Relaxed structures: Pa-3 PdAs2(111) on Fddd TiSi2(010)

1 cell of PdAs2(111) on 3 of TiSi2(010), with [01-1] along [30-1]; the film is strained by +0.1% and −2.6% in the plane and +1.4% along its normal. The learned potential PET-MAD placed the film on the substrate, for up to three pairs of terminations. DFT then relaxed up to 6 Å on each side of the interface, with the rest of the substrate held and the rest of the film rigid, and the same atoms of each slab alone.

The interface (32 As, 16 Pd, 36 Si and 18 Ti atoms), relaxed in r2SCAN+rVV10:
102
Lattice="7.1659 4.2541 0 -7.1659 4.2541 0 0 0 40.32" pbc="T T F"
Si -1.204 2.115 7.427
Si -3.593 6.37 7.427
Si 1.184 6.37 7.427
Ti -7.161 4.252 7.961
Ti -2.383 4.252 7.961
Ti 2.394 4.252 7.961
Si -3.583 2.13 8.703
Si 1.194 2.13 8.703
Si -1.194 6.384 8.703
Si -4.775 4.255 9.107
Si 0.002 4.255 9.107
Si 4.779 4.255 9.107
Ti -1.197 2.128 10.034
Ti 3.581 2.128 10.034
Ti 1.192 6.383 10.034
Si -0.001 0.001 10.717
Si -2.389 4.255 10.717
Si 2.388 4.255 10.717
Si 1.191 2.126 11.275
Si -1.198 6.38 11.275
Si 3.579 6.38 11.275
Ti -4.777 4.255 12.008
Ti 0 4.255 12.008
Ti 4.777 4.255 12.008
Si -1.194 2.127 12.732
Si 3.583 2.127 12.732
Si 1.194 6.381 12.732
Si 0 0 13.354
Si -2.389 4.254 13.354
Si 2.389 4.254 13.354
Ti -3.592 2.134 14.122
Ti 1.205 2.132 14.095
Ti -1.192 6.387 14.11
Si 4.784 4.262 14.721
Si -4.773 4.263 14.809
Si 0 4.26 14.829
Si -1.186 2.133 15.326
Si -3.556 6.375 15.424
Si 1.164 6.386 15.435
Ti 2.387 4.273 16.09
Ti -2.353 4.271 16.216
Ti -0.012 8.5 16.153
Si 1.268 2.142 16.877
Si 3.562 6.392 16.92
Si 4.705 4.208 17.205
Si -1.17 6.364 17.337
Si -4.83 4.262 17.395
Si 0.068 4.256 17.359
Ti -1.143 2.023 17.967
Ti 3.552 2.169 18.337
Ti 1.29 6.302 18.338
Si 0.061 8.418 18.82
Si -2.824 3.816 18.85
Si 1.068 2.339 19.382
As 4.627 4.534 19.597
Pd -4.885 4.445 20.055
Pd -1.276 6.717 20.117
Pd 2.216 4.381 20.211
Pd -1.316 2.525 20.444
As -0.143 4.644 20.696
As 2.315 6.586 21.448
As -3.135 5.652 21.471
As 0.481 1.315 21.695
As -0.692 7.803 22.347
As 2.953 3.381 22.394
As -2.657 2.401 22.479
As -0.086 4.558 23.163
Pd -2.515 4.538 23.721
Pd 1.071 6.672 23.701
Pd 1.113 2.424 23.777
Pd 4.672 4.532 23.771
As -4.908 4.527 24.285
As -0.749 1.434 25.122
As 2.822 5.544 25.104
As -2.433 6.657 25.073
As -1.859 3.423 25.882
As 1.709 3.568 25.881
As -0.186 6.675 25.905
As -4.871 4.557 26.703
Pd -3.698 2.427 27.248
Pd 3.469 2.429 27.247
Pd -0.114 4.555 27.247
Pd -0.115 0.3 27.252
As 4.641 4.552 27.797
As -0.105 2.449 28.613
As -1.903 5.588 28.642
As 1.644 5.626 28.646
As -3.029 3.577 29.344
As 0.497 7.624 29.349
As 2.169 2.463 29.378
As 4.665 4.558 30.276
Pd -4.908 4.558 30.553
Pd -1.393 2.5 30.821
Pd 2.229 4.461 30.848
Pd -1.237 6.713 30.841
As -0.165 4.551 31.591
As 0.488 1.301 32.016
As -3.201 5.638 32.036
As 2.301 6.757 32.014
As -2.693 3.35 32.941
As 0.107 7.507 32.937
As 2.171 2.886 32.958

The strained slab of Pa-3 PdAs2(111) alone (32 As and 16 Pd atoms), relaxed in r2SCAN+rVV10:
48
Lattice="7.1659 4.2541 0 -7.1659 4.2541 0 0 0 26.88" pbc="T T F"
As 4.82 4.576 6.832
Pd -1.246 2.412 7.477
Pd -4.749 4.53 7.454
Pd 2.462 4.595 7.472
Pd -1.184 6.774 7.491
As -0.008 4.583 7.759
As 0.597 1.361 8.591
As -2.984 5.651 8.62
As 2.374 6.702 8.627
As -2.554 2.42 9.528
As 3.071 3.386 9.479
As -0.556 7.944 9.502
As -0.004 4.566 10.193
Pd 1.149 2.44 10.821
Pd -2.416 4.579 10.832
Pd 1.159 6.69 10.839
Pd 4.743 4.58 10.883
As -4.835 4.565 11.391
As -0.674 1.464 12.231
As 2.898 5.549 12.237
As -2.366 6.695 12.195
As -1.794 3.438 12.99
As 1.774 3.582 12.99
As -0.121 6.689 13.014
As -4.806 4.571 13.812
Pd -0.05 0.315 14.36
Pd -3.633 2.441 14.356
Pd 3.534 2.443 14.356
Pd -0.049 4.569 14.356
As 4.706 4.566 14.906
As -0.04 2.463 15.722
As -1.837 5.602 15.751
As 1.709 5.64 15.755
As 2.234 2.477 16.486
As -2.964 3.591 16.452
As 0.562 7.638 16.457
As 4.73 4.572 17.385
Pd -4.842 4.572 17.661
Pd -1.328 2.515 17.93
Pd -1.171 6.727 17.95
Pd 2.295 4.475 17.956
As -0.099 4.565 18.699
As 0.553 1.315 19.124
As -3.136 5.653 19.145
As 2.366 6.771 19.122
As -2.628 3.364 20.049
As 0.172 7.521 20.045
As 2.236 2.9 20.066

The interface (32 As, 16 Pd, 36 Si and 18 Ti atoms), relaxed in r2SCAN+rVV10:
102
Lattice="7.1659 4.2541 0 -7.1659 4.2541 0 0 0 40.32" pbc="T T F"
Si -1.204 2.115 7.36
Si -3.593 6.37 7.36
Si 1.184 6.37 7.36
Ti -7.161 4.252 7.894
Ti -2.383 4.252 7.894
Ti 2.394 4.252 7.894
Si -3.583 2.13 8.636
Si 1.194 2.13 8.636
Si -1.194 6.384 8.636
Si -4.775 4.255 9.04
Si 0.002 4.255 9.04
Si 4.779 4.255 9.04
Ti -1.197 2.128 9.968
Ti 3.581 2.128 9.968
Ti 1.192 6.383 9.968
Si -0.001 0.001 10.65
Si -2.389 4.255 10.65
Si 2.388 4.255 10.65
Si 1.191 2.126 11.208
Si -1.198 6.38 11.208
Si 3.579 6.38 11.208
Ti -4.777 4.255 11.941
Ti 0 4.255 11.941
Ti 4.777 4.255 11.941
Si -1.194 2.127 12.665
Si 3.583 2.127 12.665
Si 1.194 6.381 12.665
Si 0 0 13.287
Si -2.389 4.254 13.287
Si 2.389 4.254 13.287
Ti 1.191 2.125 14.009
Ti -1.202 6.389 14.04
Ti 3.57 6.387 14.053
Si -0.007 4.254 14.675
Si 4.769 4.262 14.744
Si -4.792 4.258 14.768
Si -1.207 2.142 15.28
Si 3.581 2.134 15.308
Si 1.172 6.381 15.353
Ti -2.403 4.259 16.11
Ti 2.401 4.263 16.13
Ti 7.147 4.262 16.063
Si 1.198 2.127 16.749
Si -1.228 6.408 16.83
Si -3.598 2.139 16.865
Si 0.008 4.313 17.194
Si -4.842 4.237 17.344
Si 4.809 4.289 17.337
Ti -1.119 2.19 17.961
Ti 3.496 2.168 18.049
Ti 1.164 6.352 18.155
Si 0.024 0.024 18.733
Si -2.513 4.332 18.825
Si 2.443 4.289 18.843
As 1.333 1.962 19.564
As -0.352 5.025 19.686
As -2.36 2.144 19.971
As 4.374 3.104 20.284
Pd -0.355 7.321 20.828
Pd -3.887 5.203 20.921
Pd -0.329 3.021 21.119
Pd 3.124 5.162 21.055
As -5.139 3.092 21.408
As -0.391 0.861 22.334
As 1.487 3.999 22.419
As -2.12 4.194 22.387
As 2.661 2.019 23.117
As -0.958 6.199 23.077
As 4.496 5.133 23.19
As 2.022 7.282 23.876
Pd 0.88 0.886 24.487
Pd -2.728 3.022 24.494
Pd 4.462 3.015 24.497
Pd 0.858 5.165 24.498
As -0.296 3.018 25.041
As -2.777 5.157 25.835
As 6.283 4.01 25.858
As 2.712 4.148 25.863
As 3.815 6.144 26.643
As 0.247 6.288 26.642
As -5.024 5.141 26.666
As -0.339 3.023 27.464
Pd 2.091 3.029 28.005
Pd 5.658 5.132 28.003
Pd -1.52 5.159 28
Pd 2.079 7.273 28.011
As 4.487 3.02 28.694
As -3.258 4.032 29.38
As -6.85 4.136 29.379
As 2.043 5.145 29.357
As 1.46 1.877 30.182
As -2.127 2.037 30.186
As -0.226 5.15 30.213
As 4.458 3.017 31.171
Pd -0.276 3.018 31.511
Pd -3.985 5.019 31.518
Pd 3.242 5.295 31.511
Pd -0.153 7.248 31.505
As 0.652 0.887 32.545
As -2.569 3.223 32.565
As 0.992 4.954 32.566
As -5.066 3.016 33.02

The strained slab of Pa-3 PdAs2(111) alone (32 As and 16 Pd atoms), relaxed in r2SCAN+rVV10:
48
Lattice="7.1659 4.2541 0 -7.1659 4.2541 0 0 0 26.88" pbc="T T F"
As -2.738 2.977 6.934
As 0.733 1.05 6.966
As 0.652 5.106 6.983
As 4.334 3.04 7.238
Pd -0.448 3.052 7.943
Pd -4.042 5.157 7.908
Pd 3.167 5.184 7.896
Pd -0.429 7.286 7.91
As 1.982 7.284 8.4
As -0.43 0.886 9.247
As 1.41 4.067 9.255
As -2.218 4.181 9.255
As 2.596 2.06 9.987
As 4.43 5.145 9.999
As -1.081 6.196 9.992
As 1.97 7.298 10.841
Pd 0.831 0.929 11.395
Pd -2.789 3.02 11.386
Pd 4.377 3.055 11.398
Pd 0.768 5.191 11.396
As -0.367 3.043 11.942
As -2.848 5.182 12.736
As 6.211 4.036 12.759
As 2.64 4.173 12.764
As 3.743 6.169 13.544
As 0.175 6.314 13.543
As -5.095 5.167 13.567
As -0.411 3.048 14.365
Pd 2.019 3.054 14.906
Pd -1.591 5.184 14.901
Pd 5.587 5.157 14.904
Pd 2.007 7.298 14.912
As 4.416 3.045 15.595
As -3.329 4.058 16.281
As -6.922 4.161 16.28
As 1.971 5.17 16.258
As 1.388 1.903 17.083
As -2.199 2.063 17.087
As -0.297 5.176 17.114
As 4.386 3.043 18.072
Pd -0.348 3.043 18.412
Pd -4.057 5.044 18.419
Pd 3.17 5.321 18.412
Pd -0.225 7.273 18.406
As 0.581 0.913 19.446
As -2.641 3.249 19.466
As 0.92 4.98 19.467
As 2.028 7.295 19.922

The interface (32 As, 16 Pd, 36 Si and 18 Ti atoms), relaxed in r2SCAN+rVV10:
102
Lattice="7.1659 4.2541 0 -7.1659 4.2541 0 0 0 40.32" pbc="T T F"
Si -1.204 2.115 7.316
Si -3.593 6.37 7.316
Si 1.184 6.37 7.316
Ti -7.161 4.252 7.85
Ti -2.383 4.252 7.85
Ti 2.394 4.252 7.85
Si -3.583 2.13 8.592
Si 1.194 2.13 8.592
Si -1.194 6.384 8.592
Si -4.775 4.255 8.996
Si 0.002 4.255 8.996
Si 4.779 4.255 8.996
Ti -1.197 2.128 9.924
Ti 3.581 2.128 9.924
Ti 1.192 6.383 9.924
Si -0.001 0.001 10.607
Si -2.389 4.255 10.607
Si 2.388 4.255 10.607
Si 1.191 2.126 11.164
Si -1.198 6.38 11.164
Si 3.579 6.38 11.164
Ti -4.777 4.255 11.897
Ti 0 4.255 11.897
Ti 4.777 4.255 11.897
Si -1.194 2.127 12.621
Si 3.583 2.127 12.621
Si 1.194 6.381 12.621
Si 0 0 13.243
Si -2.389 4.254 13.243
Si 2.389 4.254 13.243
Ti 1.191 2.126 13.988
Ti -1.19 6.378 14.015
Ti 3.583 6.379 13.966
Si 4.772 4.251 14.646
Si 0.001 4.245 14.72
Si -4.784 4.252 14.707
Si -1.204 2.121 15.256
Si 3.573 2.121 15.263
Si 1.206 6.367 15.288
Ti -7.153 4.256 16.012
Ti -2.397 4.255 16.034
Ti 2.383 4.232 16.081
Si 1.178 2.111 16.747
Si -3.62 2.151 16.735
Si -1.154 6.354 16.79
Si 4.718 4.295 17.14
Si 0.021 4.215 17.335
Si -4.818 4.271 17.258
Ti -1.207 2.062 17.983
Ti -3.56 6.391 18.004
Ti 1.202 6.379 18.158
Si -2.418 4.218 18.648
Si 6.497 3.866 18.662
Si 2.409 4.224 18.921
As -3.383 2.058 19.536
As -0.663 5.296 19.919
As 2.219 1.325 20.011
As -0.19 1.898 20.401
As -2.025 7.221 20.542
As 1.505 7.545 20.518
As 2.104 4.157 21.39
Pd -0.276 4.083 22.012
Pd 6.809 4.146 22.008
Pd 3.216 6.318 22.024
Pd 3.254 2.056 22.096
As -2.709 4.149 22.506
As -0.293 6.255 23.346
As 1.413 1.001 23.395
As 5.006 5.185 23.36
As 0.319 3 24.161
As 3.903 3.198 24.18
As 1.972 6.267 24.178
As -2.701 4.151 24.941
Pd -1.535 2.021 25.531
Pd -5.117 4.149 25.535
Pd 2.049 4.149 25.531
Pd -1.534 6.277 25.531
As 6.804 4.146 26.081
As 2.119 2.03 26.874
As 0.225 5.138 26.898
As 3.796 5.276 26.902
As -4.473 3.017 27.682
As -0.905 3.162 27.682
As -2.8 6.269 27.705
As 6.84 4.151 28.503
Pd -2.736 4.149 29.023
Pd 0.841 2.032 29.051
Pd 4.422 4.138 29.051
Pd 0.852 6.276 29.054
As 2.013 4.149 29.716
As -2.611 2.026 30.381
As -4.603 5.075 30.419
As -1.029 5.333 30.432
As -0.359 2.026 31.299
As 5.006 3.073 31.277
As 1.432 7.349 31.284
As 2.039 4.15 32.177
Pd 6.791 4.166 32.433
Pd 3.225 1.952 32.473
Pd -0.45 4.146 32.477
Pd 3.277 6.321 32.46
As -2.801 4.148 33.085

The strained slab of Pa-3 PdAs2(111) alone (32 As and 16 Pd atoms), relaxed in r2SCAN+rVV10:
48
Lattice="7.1659 4.2541 0 -7.1659 4.2541 0 0 0 26.88" pbc="T T F"
As 1.857 1.228 6.914
As 4.647 5.353 6.883
As -0.25 5.774 6.872
As -0.338 1.955 7.817
As -2.017 7.309 7.794
As 1.474 7.362 7.769
As 2.123 4.121 8.086
Pd 3.181 1.985 8.981
Pd -0.264 4.243 8.955
Pd 3.364 6.16 8.951
Pd 6.873 4.125 9.232
As -2.711 4.124 9.438
As 1.464 1.042 10.448
As 4.993 5.116 10.444
As -0.217 6.223 10.412
As 0.331 3.053 11.137
As 3.853 3.114 11.143
As 2.068 6.227 11.154
As -2.68 4.131 11.9
Pd -1.511 2.003 12.527
Pd -5.094 4.131 12.532
Pd 2.072 4.131 12.527
Pd -1.511 6.259 12.527
As 6.827 4.128 13.077
As 2.142 2.013 13.871
As 0.249 5.121 13.894
As 3.819 5.258 13.899
As -4.449 3 14.678
As -0.882 3.145 14.678
As -2.777 6.252 14.702
As 6.863 4.134 15.499
Pd 0.864 2.015 16.047
Pd -2.712 4.132 16.019
Pd 4.445 4.121 16.048
Pd 0.875 6.259 16.05
As 2.036 4.132 16.712
As -2.587 2.009 17.378
As -4.58 5.058 17.415
As -1.006 5.316 17.428
As -0.336 2.008 18.295
As 5.029 3.056 18.273
As 1.455 7.332 18.28
As 2.062 4.133 19.173
Pd 6.814 4.149 19.43
Pd 3.249 1.934 19.469
Pd -0.427 4.129 19.473
Pd 3.3 6.304 19.456
As -2.777 4.13 20.081
